Relaxed surfaces of Ag2SrGeSe4 (I-4)

Miller indices refer to the conventional cell with roughly a = 6.1 Å, c = 12.4 Å. A slab's termination, or an adsorbate's site, needn't be the most stable one. Unless it was free, the lattice is the bulk crystal's, which may come from another functional.

A (101) slab (12 Ag, 6 Ge, 24 Se and 6 Sr atoms), relaxed in r2SCAN with the first 22 atoms held:
48
Lattice="6.0701 0 0 0 14.0357 0 0 0 31.8193" pbc="T T F"
Se 1.523 2.226 12.129
Se 4.558 9.243 12.129
Ag 3.035 0.227 13.173
Ag 0 7.245 13.173
Se 4.264 5.374 13.952
Se 1.229 12.392 13.952
Sr 0 3.08 14.541
Sr 3.035 10.098 14.541
Se 4.547 0.664 15.385
Se 1.512 7.681 15.385
Ge 3.035 5.933 15.91
Ge 0 12.951 15.91
Se 1.806 4.057 16.699
Se 4.841 11.075 16.699
Ag 3.035 1.767 17.278
Ag 0 8.785 17.278
Se 4.558 6.618 17.602
Se 1.523 13.636 17.602
Ag 0 4.62 18.646
Ag 3.035 11.638 18.646
Se 4.264 2.749 19.425
Se 1.229 9.767 19.425
Se 1.045 1.506 8.336
Se 3.487 7.992 8.32
Sr 0.326 7.732 8.791
Ag 2.933 2.934 9.13
Se 4.935 4.123 10.023
Se 1.413 10.428 9.952
Ge 5.965 2.037 10.346
Sr 1.938 13.402 10.28
Ge 2.919 8.633 10.537
Se 4.835 14.002 10.973
Se 1.654 6.726 11.227
Ag 2.963 4.433 11.839
Ag 5.941 11.428 11.965
Se 4.912 12.462 20.11
Se 1.717 5.609 20.243
Sr 3.579 7.94 20.211
Sr 0.585 0.808 20.413
Ge 3.149 3.947 21.221
Ge 0.157 10.854 21.322
Ag 3.131 12.596 21.742
Ag 0.298 6.936 21.905
Se 5.168 9.142 22.512
Se 2.089 2.326 22.559
Se 4.262 5.378 22.73
Ag 0.188 3.912 22.81
Se 1.019 12.411 22.873

A (100) slab (8 Ag, 4 Ge, 16 Se and 4 Sr atoms), relaxed in r2SCAN with the first 12 atoms held:
32
Lattice="6.0701 0 0 0 12.6552 0 0 0 27.5521" pbc="T T F"
Sr 3.035 0 12.258
Ge 0 3.164 12.258
Ag 3.035 6.328 12.258
Ag 0 9.491 12.258
Se 1.523 4.514 13.488
Se 4.841 1.814 13.782
Se 4.264 8.142 13.77
Se 1.512 10.841 14.064
Ag 0 0 15.294
Ag 3.035 3.164 15.294
Sr 0 6.328 15.294
Ge 3.035 9.491 15.294
Se 3.669 7.614 7.827
Se 1.711 10.678 7.885
Sr 0.523 7.825 8.03
Ge 3.004 9.337 9.329
Ag 0.451 12.098 9.585
Se 4.497 10.732 10.525
Se 1.103 1.752 10.622
Ag 3.014 3.358 10.579
Se 1.621 8.03 10.795
Se 4.963 4.82 10.949
Se 4.143 11.147 16.603
Se 1.414 1.702 16.757
Se 1.932 8.079 16.93
Se 4.608 4.404 17.028
Ag 0.021 9.686 16.974
Ag 2.584 5.77 17.968
Ge 0.031 3.009 18.223
Sr 2.512 1.497 19.522
Se 5.437 1.286 19.725
Se 1.324 4.35 19.667

A (101) slab (6 Ag, 3 Ge, 12 Se and 3 Sr atoms), relaxed in r2SCAN with the first 10 atoms held:
24
Lattice="6.0701 0 0 -3.0351 7.0179 0 0 0 31.0401" pbc="T T F"
Ag 3.035 0.227 12.394
Se -1.806 5.374 13.173
Sr 0 3.08 13.762
Se 4.547 0.664 14.606
Ge 3.035 5.933 15.13
Se 1.806 4.057 15.92
Ag 3.035 1.767 16.499
Se -1.512 6.618 16.823
Ag 0 4.62 17.867
Se 4.264 2.749 18.646
Se 0.83 0.463 7.735
Sr 0.445 6.08 8.291
Se -1.096 3.476 8.971
Ge 0.136 1.569 9.686
Ag 3.304 4.48 10.712
Se 1.925 6.793 10.718
Se 1.706 2.327 11.34
Sr 0.022 0.456 19.18
Se 1.555 5.019 19.982
Ge 3.047 3.253 20.616
Se 1.912 1.281 21.442
Ag -0.381 5.699 21.495
Ag -0.024 2.653 22.213
Se 4.048 4.075 22.615

A (213) slab (10 Ag, 5 Ge, 20 Se and 5 Sr atoms), relaxed in r2SCAN with the first 16 atoms held:
40
Lattice="7.646 0 0 2.4095 13.3576 0 0 0 28.1732" pbc="T T F"
Ag 5.237 11.468 11.968
Se 5.65 2.688 12.266
Ag 6.65 0.18 12.538
Se 1.214 4.745 12.913
Sr 2.827 2.249 13.109
Se 5.416 6.349 13.633
Se 9.084 8.569 13.625
Ge 6.65 4.317 13.68
Ag 2.827 6.386 14.25
Se 5.65 10.964 14.548
Ag 6.65 8.455 14.821
Se 8.86 13.02 15.196
Sr 2.827 10.524 15.392
Se 3.007 1.267 15.916
Se 6.674 3.487 15.908
Ge 6.65 12.593 15.962
Se 4.37 12.782 7.514
Se 1.369 3.05 8.557
Ge 2.442 0.975 9.109
Sr 9.56 12.357 9.138
Se 4.732 0.96 9.694
Se 8.507 7.453 9.772
Ag 6.874 2.654 9.896
Ag 1.186 4.894 10.301
Se 3.682 9.846 10.463
Se 7.776 10.967 11.131
Se 1.403 0.27 11.335
Sr 6.06 8.189 11.308
Ge 9.262 9.1 11.287
Ag 0.519 1.391 15.944
Ag 4.141 3.652 16.453
Se 2.625 5.677 16.839
Se 6.255 7.722 17.259
Ag 7.932 9.611 18.042
Ge 4.121 6.985 18.176
Se 6.924 12.006 18.244
Sr 7.442 5.259 18.273
Se 2.866 9.103 18.339
Ag 4.926 10.52 18.351
Se 4.832 5.72 19.952
